Relaxed structures: Pm-3m BaMoO3(100) on P-4m2 Ga2AsP(001) [zincblende (100)]

2 cells of BaMoO3(100) on 2 of Ga2AsP(001), with [01-1] along [110]; the film is strained by −2.9% and −2.9% in the plane and +2.6% along its normal. The learned potential PET-MAD placed the film on the substrate, for up to three pairs of terminations. DFT then relaxed up to 6 Å on each side of the interface, with the rest of the substrate held and the rest of the film rigid, and the same atoms of each slab alone.

The interface (8 As, 6 Ba, 16 Ga, 6 Mo, 18 O and 8 P atoms), relaxed in r2SCAN+rVV10:
62
Lattice="3.9122 3.9122 0 -3.9122 3.9122 0 0 0 46.08" pbc="T T F"
Ga -1.956 3.915 6.754
As 0.32 3.918 6.868
As 3.59 3.916 6.873
Ga -0.001 1.961 8.396
Ga 0.001 5.872 8.399
P -1.954 1.963 9.773
P -1.957 5.862 9.773
Ga -1.956 3.912 11.104
Ga 1.956 3.912 11.104
As 0 0 12.543
As 0 3.912 12.543
Ga 0 1.956 13.982
Ga 0 5.868 13.982
P -1.956 1.956 15.323
P 1.956 1.956 15.323
Ga -1.956 3.912 16.665
Ga 1.956 3.912 16.665
As 0 0 18.104
As 0 3.912 18.104
Ga 0 1.956 19.543
Ga 0 5.868 19.543
P -1.956 1.956 20.884
P 1.956 1.956 20.884
Ga -1.955 3.912 22.231
Ga 1.957 3.912 22.207
As 0.018 3.911 23.652
As 3.896 3.911 23.652
Ga 0.001 1.955 25.097
Ga 0.001 5.867 25.097
P -1.955 2.174 26.451
P -1.955 5.645 26.451
Ga 1.958 3.909 26.998
O 1.956 3.91 28.913
Mo -1.957 2.052 29.045
Mo -1.957 5.768 29.045
O -0.001 1.954 29.056
O -1.956 3.91 29.107
O 0 5.866 29.056
O 1.955 1.98 31.14
Ba 0.018 3.91 31.069
Ba 3.892 3.91 31.069
O 1.955 5.839 31.14
O -1.957 3.91 33.133
O -0.001 1.954 33.156
Mo 1.955 1.959 33.156
O 1.955 3.91 33.164
O -0.001 5.866 33.156
Mo 1.955 5.861 33.156
O -1.956 1.955 35.171
Ba -0.002 3.908 35.183
O -1.956 5.868 35.171
Ba -0.002 7.82 35.183
O 0.001 1.953 37.273
O -1.952 3.908 37.274
O 1.96 3.908 37.274
Mo -1.955 5.865 37.256
O 0.001 5.865 37.273
Mo 1.957 5.865 37.256
Ba -3.91 3.909 39.287
Ba 0.003 3.909 39.287
O -1.955 5.865 39.324
O 1.957 5.865 39.324

The strained slab of Pm-3m BaMoO3(100) alone (6 Ba, 6 Mo and 18 O atoms), relaxed in r2SCAN+rVV10:
30
Lattice="3.9122 3.9122 0 -3.9122 3.9122 0 0 0 24" pbc="T T F"
O -0.002 1.954 6.876
O -1.959 3.909 6.876
O 1.953 3.909 6.876
O -0.002 5.865 6.876
Mo 1.953 1.953 6.97
Mo 1.953 5.865 6.97
Ba -0.003 3.909 8.908
Ba 3.909 3.909 8.908
O 1.953 1.953 8.952
O 1.953 5.865 8.952
O -0.003 1.953 10.982
Mo 1.953 1.954 11.001
O -1.959 3.91 10.982
O 1.953 3.91 10.982
O -0.003 5.865 10.982
Mo 1.953 5.866 11.001
O 1.954 1.955 13.008
Ba -0.004 3.908 13.019
Ba 3.908 3.908 13.019
O 1.954 5.867 13.008
O -0.001 1.953 15.11
O -1.955 3.908 15.111
O 1.958 3.908 15.111
Mo -1.957 5.864 15.093
O -0.001 5.865 15.11
Mo 1.955 5.864 15.093
Ba 0.001 3.909 17.124
Ba 0.001 7.821 17.124
O -1.957 5.864 17.161
O 1.955 5.864 17.161

The interface (8 As, 6 Ba, 16 Ga, 6 Mo, 18 O and 8 P atoms), relaxed in r2SCAN+rVV10:
62
Lattice="3.9122 3.9122 0 -3.9122 3.9122 0 0 0 46.08" pbc="T T F"
Ga -0.003 5.868 6.703
P -1.734 1.958 6.817
P 1.727 1.96 6.82
Ga -1.958 3.914 8.246
Ga 1.952 3.914 8.249
As -0.003 0.003 9.709
As -0.002 3.91 9.71
Ga 0 1.956 11.133
Ga 0 5.868 11.133
P -1.956 1.956 12.475
P 1.956 1.956 12.475
Ga -1.956 3.912 13.816
Ga 1.956 3.912 13.816
As 0 0 15.255
As 0 3.912 15.255
Ga 0 1.956 16.694
Ga 0 5.868 16.694
P -1.956 1.956 18.036
P 1.956 1.956 18.036
Ga -1.956 3.912 19.378
Ga 1.956 3.912 19.378
As 0 0 20.817
As 0 3.912 20.817
Ga 0 1.956 22.235
Ga 0 5.868 22.263
P -1.933 1.955 23.587
P 1.932 1.955 23.587
Ga -1.956 3.91 24.931
Ga 1.956 3.911 24.931
As -0.001 4.234 26.385
As -0.001 7.498 26.385
Ga 0.001 1.954 26.982
O -0.001 1.953 28.913
O -1.957 3.909 29.088
O 1.955 3.909 29.087
Mo -0.001 4 29.087
Mo -0.001 7.73 29.087
O -0.001 5.865 29.156
Ba -1.941 1.953 31.1
Ba 1.938 1.953 31.1
O -0.002 0.031 31.163
O -0.002 3.874 31.163
Mo -0.002 0.003 33.184
O -0.002 1.953 33.195
O -1.958 3.909 33.182
Mo -0.002 3.903 33.184
O 1.955 3.909 33.182
O -0.001 5.865 33.157
O 0 3.91 35.199
Ba -1.959 5.863 35.211
Ba 1.953 5.863 35.211
O -0.001 7.823 35.199
O 0.003 1.951 37.303
O -1.955 3.908 37.302
Mo 0 3.908 37.284
O 1.957 3.908 37.302
O 0.003 5.863 37.303
Mo 0 7.82 37.284
Ba -1.954 5.864 39.315
Ba 1.958 5.864 39.315
O 0 3.908 39.352
O 0 7.82 39.352

The interface (8 As, 6 Ba, 16 Ga, 6 Mo, 18 O and 8 P atoms), relaxed in r2SCAN+rVV10:
62
Lattice="3.9122 3.9122 0 -3.9122 3.9122 0 0 0 46.08" pbc="T T F"
Ga -1.956 3.915 6.609
As 0.32 3.918 6.722
As 3.59 3.916 6.727
Ga -0.001 1.961 8.25
Ga 0.001 5.872 8.253
P -1.954 1.963 9.627
P -1.957 5.862 9.627
Ga -1.956 3.912 10.958
Ga 1.956 3.912 10.958
As 0 0 12.397
As 0 3.912 12.397
Ga 0 1.956 13.836
Ga 0 5.868 13.836
P -1.956 1.956 15.177
P 1.956 1.956 15.177
Ga -1.956 3.912 16.519
Ga 1.956 3.912 16.519
As 0 0 17.958
As 0 3.912 17.958
Ga 0 1.956 19.397
Ga 0 5.868 19.397
P -1.956 1.956 20.739
P 1.956 1.956 20.739
Ga -1.955 3.912 22.08
Ga 1.957 3.912 22.073
As 0.005 3.91 23.511
As 3.909 3.91 23.511
Ga 0.001 1.954 24.953
Ga 0.002 5.866 24.953
P -1.954 2.148 26.348
P -1.954 5.668 26.347
Ga 1.96 3.908 27.047
O 1.959 3.906 29.031
Ba 0.003 1.95 29.099
Ba 0.003 5.862 29.099
O -1.953 3.906 29.309
O -3.904 3.906 31.213
Mo -1.953 3.906 31.196
O -0.001 3.905 31.213
Mo 1.96 3.906 31.247
O -1.952 5.864 31.215
O 1.959 5.86 31.215
Ba 0.004 1.95 33.261
O -1.953 3.906 33.295
O 1.959 3.906 33.271
Ba 0.003 5.862 33.261
Mo -1.953 3.906 35.282
O 0.004 3.905 35.304
Mo 1.959 3.906 35.282
O -1.95 5.861 35.304
O 1.962 5.861 35.304
O 0.004 7.818 35.304
Ba 0.001 1.948 37.401
O -1.952 3.903 37.374
O 1.96 3.903 37.374
Ba 0.001 5.86 37.401
Mo -1.953 3.908 39.341
Mo 1.959 3.908 39.341
O 0.003 3.905 39.426
O -1.951 5.86 39.427
O 1.961 5.86 39.427
O 0.003 7.817 39.426

The strained slab of Pm-3m BaMoO3(100) alone (6 Ba, 6 Mo and 18 O atoms), relaxed in r2SCAN+rVV10:
30
Lattice="3.9122 3.9122 0 -3.9122 3.9122 0 0 0 24" pbc="T T F"
Ba 0.004 1.948 6.923
O -1.952 3.904 6.925
O 1.96 3.904 6.925
Ba 0.004 5.86 6.923
Mo -1.952 3.904 8.945
O 0.004 3.904 8.935
Mo 1.96 3.904 8.945
O -1.952 5.86 8.935
O 1.96 5.86 8.935
O 0.004 7.816 8.935
Ba 0.004 1.949 11.006
O -1.952 3.905 11.016
O 1.96 3.905 11.016
Ba 0.004 5.861 11.006
Mo -1.953 3.905 13.016
O 0.004 3.905 13.038
Mo 1.959 3.905 13.016
O -1.95 5.86 13.039
O 1.962 5.86 13.039
O 0.004 7.817 13.038
Ba 0.001 1.948 15.136
O -1.952 3.902 15.108
O 1.96 3.902 15.108
Ba 0.001 5.86 15.136
Mo -1.953 3.907 17.075
Mo 1.96 3.907 17.075
O 0.003 3.904 17.16
O -1.951 5.86 17.161
O 1.962 5.86 17.161
O 0.003 7.817 17.16
